Relaxed surfaces of MgCdBe2Se4 (I-42m)

Miller indices refer to the conventional cell with roughly a = 5.4 Å, c = 11.7 Å. A slab's termination, or an adsorbate's site, needn't be the most stable one. Unless it was free, the lattice is the bulk crystal's, which may come from another functional.

A (102) slab (12 Be, 6 Cd, 6 Mg and 24 Se atoms), relaxed in r2SCAN+rVV10:
48
Lattice="5.4746 0 0 0 15.9434 0 0 0 24.7157" pbc="T T F"
Se 4.401 10.054 7.079
Se 4.276 2.021 7.155
Se 3.886 6.518 7.399
Se 3.933 14.419 7.424
Mg 5.239 12.321 7.72
Cd 5.18 4.343 7.759
Be 5.16 0.203 7.92
Be 5.166 8.205 7.89
Se 1.449 0.178 9.214
Mg 2.817 2.318 9.223
Cd 2.854 10.303 9.183
Be 2.795 6.326 9.343
Se 1.395 8.13 9.269
Be 2.798 14.282 9.344
Se 1.504 4.479 9.599
Se 1.433 12.486 9.559
Se 4.23 6.286 11.15
Se 4.157 14.205 11.2
Cd 0.051 0.487 11.422
Se 4.093 2.661 11.449
Be 0.068 4.427 11.396
Mg 0.061 8.457 11.416
Be 0.061 12.391 11.404
Se 4.162 10.578 11.496
Se 1.424 12.362 13.22
Be 2.805 2.569 13.32
Se 1.356 4.336 13.267
Cd 2.789 6.509 13.294
Be 2.798 10.548 13.311
Mg 2.799 14.482 13.3
Se 1.419 8.734 13.516
Se 1.493 0.71 13.565
Se 4.241 2.517 15.117
Se 4.17 10.453 15.157
Be 0.058 0.67 15.373
Be 0.061 8.658 15.371
Se 4.132 14.81 15.447
Mg 0.08 4.678 15.493
Se 4.186 6.818 15.502
Cd 0.117 12.636 15.533
Be 2.422 6.793 16.796
Be 2.429 14.735 16.826
Cd 2.442 2.653 16.956
Mg 2.502 10.618 16.995
Se 1.149 0.478 17.316
Se 1.195 8.52 17.292
Se 1.539 4.976 17.561
Se 1.664 12.885 17.637

A (110) slab (6 Be, 3 Cd, 3 Mg and 12 Se atoms), relaxed in r2SCAN+rVV10 with the first 8 atoms held:
24
Lattice="6.9686 0 0 -2.6677 6.4378 0 0 0 24.1085" pbc="T T F"
Be 3.484 0 11.112
Se 3.558 2.279 11.061
Be -1.334 3.219 11.112
Se -1.26 5.498 11.162
Mg 0 0 13.047
Se -0.36 2.508 13.047
Cd 2.15 3.219 13.047
Se 1.846 5.811 13.047
Se -1.187 5.449 6.999
Se 3.607 2.246 7.074
Be 3.256 0.146 7.71
Be 5.413 3.374 7.71
Mg 2.23 3.166 9.027
Cd -2.581 6.38 9.023
Se -0.242 2.547 9.244
Se 1.855 5.686 9.244
Be -1.311 3.202 15.03
Se -1.258 5.496 14.958
Be 0.841 6.423 15.03
Se 3.547 2.286 15.078
Cd 6.698 0.181 16.522
Mg 1.868 3.408 16.553
Se -0.429 2.666 16.986
Se 1.674 5.814 16.986

A (101) slab (12 Be, 6 Cd, 6 Mg and 24 Se atoms), relaxed in r2SCAN+rVV10 with the first 22 atoms held:
48
Lattice="6.9686 0 0 -2.6677 10.0692 0 0 0 29.2302" pbc="T T F"
Se 0.304 1.319 11.658
Se 2.454 6.354 11.658
Mg 4.818 0.919 12.14
Mg 0 5.953 12.14
Se 3.411 2.969 12.622
Se -1.407 8.004 12.622
Be 1.334 2.407 13.378
Be 3.484 7.441 13.378
Se 0.36 4.35 14.068
Se 2.511 9.384 14.068
Cd 4.818 3.895 14.615
Cd 0 8.93 14.615
Se 1.26 0.989 15.162
Se 3.411 6.023 15.162
Be 6.152 0.349 15.853
Be 1.334 5.383 15.853
Se 5.122 2.238 16.608
Se 0.304 7.273 16.608
Mg 2.668 1.837 17.09
Mg 4.818 6.872 17.09
Se 1.26 3.888 17.572
Se 3.411 8.922 17.572
Se 0.863 7.236 7.58
Se 5.342 1.713 7.679
Mg 2.199 9.362 8.307
Be -0.822 6.917 8.882
Be 3.691 1.893 8.997
Cd 2.837 6.469 9.043
Se 4.675 8.535 8.986
Se 2.499 3.69 9.109
Cd 0 2.813 9.452
Se -1.316 5.089 10.102
Se 3.334 0.078 10.228
Be -1.425 9.492 10.904
Be 3.422 4.464 11.008
Be -0.786 3.261 18.221
Be 1.401 8.331 18.337
Se 5.15 5.192 18.958
Se 3.013 0.275 19.147
Cd -2.239 9.74 19.779
Se 6.215 2.053 20.146
Cd 1.14 4.109 20.189
Be -0.728 6.67 20.216
Se 1.392 6.968 20.185
Be 4.028 1.904 20.332
Mg 3.596 5.768 20.936
Se -1.945 7.775 21.544
Se 3.074 3.312 21.67

A (103) slab (16 Be, 8 Cd, 8 Mg and 32 Se atoms), relaxed in r2SCAN+rVV10 with the first 22 atoms held:
64
Lattice="10.4166 0 0 2.8773 10.5644 0 0 0 27.0053" pbc="T T F"
Se 1.544 1.035 11.351
Se 2.982 6.317 11.351
Cd 4.662 4.404 11.925
Cd 6.101 9.687 11.925
Se 7.08 5.201 12.498
Se 8.518 10.484 12.498
Be 8.432 3.378 12.714
Be 9.87 8.66 12.714
Se 10.559 4.18 12.888
Se 11.998 9.462 12.888
Mg 1.785 2.351 13.503
Mg 3.223 7.633 13.503
Se 4.127 3.094 14.117
Se 5.566 8.377 14.117
Be 5.554 1.324 14.292
Be 6.993 6.606 14.292
Se 7.644 2.211 14.508
Se 9.083 7.493 14.508
Cd 9.324 0.298 15.081
Cd 10.763 5.58 15.081
Se 1.325 1.095 15.654
Se 2.764 6.377 15.654
Se 2.547 0.88 7.621
Se 3.881 6.491 7.734
Se 6.256 0.195 7.954
Mg 4.565 9.063 8
Se 7.233 5.089 8.102
Be 7.093 10.342 8.369
Be 5.134 4.86 8.509
Cd 9.033 3.536 9.056
Cd 10.257 8.831 9.101
Se 11.501 4.139 9.162
Se 12.823 9.394 9.322
Be 2.242 2.23 9.445
Be 3.053 7.312 9.484
Se 6.527 8.604 9.589
Se 4.417 3.1 9.673
Mg 6.124 1.275 10.299
Mg 7.58 6.398 10.253
Se 8.467 1.911 10.996
Se 9.915 7.131 10.967
Be 11.357 5.303 11.058
Be 9.914 0.157 11.169
Be 3.991 4.465 15.932
Be 5.534 9.863 15.853
Se 4.772 0.073 16.05
Se 6.19 5.315 15.996
Mg 7.897 3.576 16.705
Mg 9.258 8.806 16.75
Se 10.273 4.359 17.339
Se 11.335 10.076 17.4
Be 1.291 2.499 17.543
Be 3.252 7.238 17.533
Se 4.909 8.678 17.716
Se 3.229 3.578 17.815
Cd 5.094 1.862 17.892
Cd 6.761 6.801 17.988
Be 10.632 6.216 18.514
Be 8.774 1.315 18.61
Se 7.221 2.695 19.011
Se 8.968 7.523 18.958
Mg 2.854 9.535 18.995
Se 2.125 6.969 19.289
Se 10.777 1.468 19.36
